Relaxed structures: Fm-3m KF(100) on P-43m Cu3TaS4(100)

4 cells of KF(100) on 2 of Cu3TaS4(100), with [01-1] along [011]; the film is strained by +3.2% and +3.2% in the plane and −1.0% along its normal. The learned potential PET-MAD placed the film on the substrate, for up to three pairs of terminations. DFT then relaxed up to 6 Å on each side of the interface, with the rest of the substrate held and the rest of the film rigid, and the same atoms of each slab alone.

The interface (24 Cu, 28 F, 28 K, 32 S and 8 Ta atoms), relaxed in r2SCAN+rVV10:
120
Lattice="5.4481 5.4481 0 -5.4481 5.4481 0 0 0 53.76" pbc="T T F"
Cu 2.723 2.725 7.443
S 1.382 1.383 8.606
S -1.34 4.108 8.601
S 1.344 6.791 8.597
S -1.38 9.514 8.604
Ta -2.722 2.724 9.785
Cu 0.003 2.796 9.936
Cu 2.644 5.447 9.936
Cu -2.652 5.451 9.934
Cu 0 8.092 9.937
Ta 2.726 2.725 9.976
S 4.034 6.858 11.179
S 1.412 9.481 11.181
S 1.392 4.053 11.295
S -1.396 6.84 11.296
Cu 2.724 8.171 12.588
Cu 2.723 2.724 12.666
S 1.391 1.391 14.014
S -1.391 4.057 14.014
S 4.057 4.057 14.014
S 1.391 6.839 14.014
Ta -2.724 2.724 15.347
Cu 0 2.724 15.347
Ta 2.724 2.724 15.347
Cu -2.724 5.448 15.347
Cu 2.724 5.448 15.347
Cu 0 8.172 15.347
S -1.391 1.391 16.68
S -4.057 4.057 16.68
S 1.391 4.057 16.68
S -1.391 6.839 16.68
Cu -2.724 2.724 18.071
Cu 2.724 2.724 18.071
S 1.391 1.391 19.462
S -1.391 4.057 19.462
S 4.057 4.057 19.462
S 1.391 6.839 19.462
Ta -2.724 2.724 20.795
Cu 0 2.724 20.795
Ta 2.724 2.724 20.795
Cu -2.724 5.448 20.795
Cu 2.724 5.448 20.795
Cu 0 8.172 20.795
S -1.391 1.391 22.128
S -4.057 4.057 22.128
S 1.391 4.057 22.128
S -1.391 6.839 22.128
Cu -2.725 2.724 23.485
Cu -2.726 8.168 23.556
S 1.387 6.832 24.847
S -1.387 4.056 24.852
S -4.038 6.849 24.953
S -1.409 9.479 24.952
Cu 0.004 2.778 26.2
Cu -2.661 5.444 26.204
Cu 2.656 5.435 26.195
Cu -0.004 8.101 26.201
Ta 2.725 8.164 26.173
Ta -2.724 8.165 26.345
S 4.054 6.826 27.531
S 1.392 9.49 27.538
S 1.342 4.096 27.55
S -1.345 6.784 27.553
Cu 2.703 8.134 28.754
K 0.106 2.649 30.57
K 2.682 5.236 30.568
K -2.751 5.514 30.576
K -0.174 8.091 30.572
F 2.681 8.097 30.624
F -0.044 5.364 30.711
F -0.039 10.82 30.68
F -2.761 8.098 30.771
F -0.047 2.632 33.213
F -2.762 5.347 33.214
K -0.032 5.354 33.243
F 2.689 5.372 33.212
F -0.023 8.084 33.213
K -0.036 10.806 33.228
K -2.76 8.083 33.294
K 2.692 8.08 33.252
K -0.029 2.627 35.856
K -2.753 5.351 35.856
F -0.029 5.351 35.856
K 2.695 5.351 35.856
F -2.753 8.075 35.856
K -0.029 8.075 35.856
F 2.695 8.075 35.856
F -0.029 10.799 35.856
F -0.029 2.627 38.468
F -2.753 5.351 38.468
K -0.029 5.351 38.468
F 2.695 5.351 38.468
K -2.753 8.075 38.468
F -0.029 8.075 38.468
K 2.695 8.075 38.468
K -0.029 10.799 38.468
K -0.029 2.627 41.08
K -2.753 5.351 41.08
F -0.029 5.351 41.08
K 2.695 5.351 41.08
F -2.753 8.075 41.08
K -0.029 8.075 41.08
F 2.695 8.075 41.08
F -0.029 10.799 41.08
F -0.032 2.628 43.71
F -2.756 5.352 43.71
K -0.019 5.359 43.698
F 2.692 5.352 43.71
K -2.743 8.083 43.698
F -0.032 8.076 43.71
K 2.705 8.082 43.698
K -0.019 10.807 43.698
K -0.029 2.627 46.313
F -0.031 5.348 46.294
K -2.753 5.351 46.313
K 2.695 5.351 46.313
F -2.755 8.072 46.294
K -0.029 8.075 46.313
F 2.693 8.072 46.294
F -0.031 10.796 46.294

The strained slab of Fm-3m KF(100) alone (28 F and 28 K atoms), relaxed in r2SCAN+rVV10:
56
Lattice="5.4481 5.4481 0 -5.4481 5.4481 0 0 0 28.8" pbc="T T F"
K -0.029 2.622 6.552
K -2.755 5.347 6.553
F -0.032 5.345 6.575
K 2.693 5.349 6.553
F -2.757 8.068 6.567
K -0.028 8.069 6.553
F 2.692 8.068 6.574
F -0.031 10.792 6.575
F -0.031 2.62 9.161
F -2.757 5.345 9.162
K -0.03 5.342 9.173
F 2.69 5.342 9.162
K -2.754 8.068 9.179
F -0.035 8.068 9.161
K 2.694 8.068 9.169
K -0.031 10.791 9.173
K -0.026 2.618 11.791
K -2.75 5.342 11.791
F -0.026 5.342 11.791
K 2.698 5.342 11.791
F -2.75 8.066 11.791
K -0.026 8.066 11.791
F 2.698 8.066 11.791
F -0.026 10.79 11.791
F -0.026 2.618 14.403
F -2.75 5.342 14.403
K -0.026 5.342 14.403
F 2.698 5.342 14.403
K -2.75 8.066 14.403
F -0.026 8.066 14.403
K 2.698 8.066 14.403
K -0.026 10.79 14.403
K -0.026 2.618 17.016
K -2.75 5.342 17.016
F -0.026 5.342 17.016
K 2.698 5.342 17.016
F -2.75 8.066 17.016
K -0.026 8.066 17.016
F 2.698 8.066 17.016
F -0.026 10.79 17.016
F -0.029 2.619 19.645
F -2.753 5.343 19.645
K -0.016 5.35 19.633
F 2.695 5.343 19.645
K -2.74 8.074 19.633
F -0.029 8.067 19.645
K 2.708 8.074 19.633
K -0.016 10.798 19.633
K -0.027 2.618 22.248
K -2.751 5.342 22.248
F -0.028 5.339 22.229
K 2.698 5.342 22.248
F -2.752 8.063 22.229
K -0.027 8.066 22.248
F 2.696 8.063 22.229
F -0.028 10.787 22.229
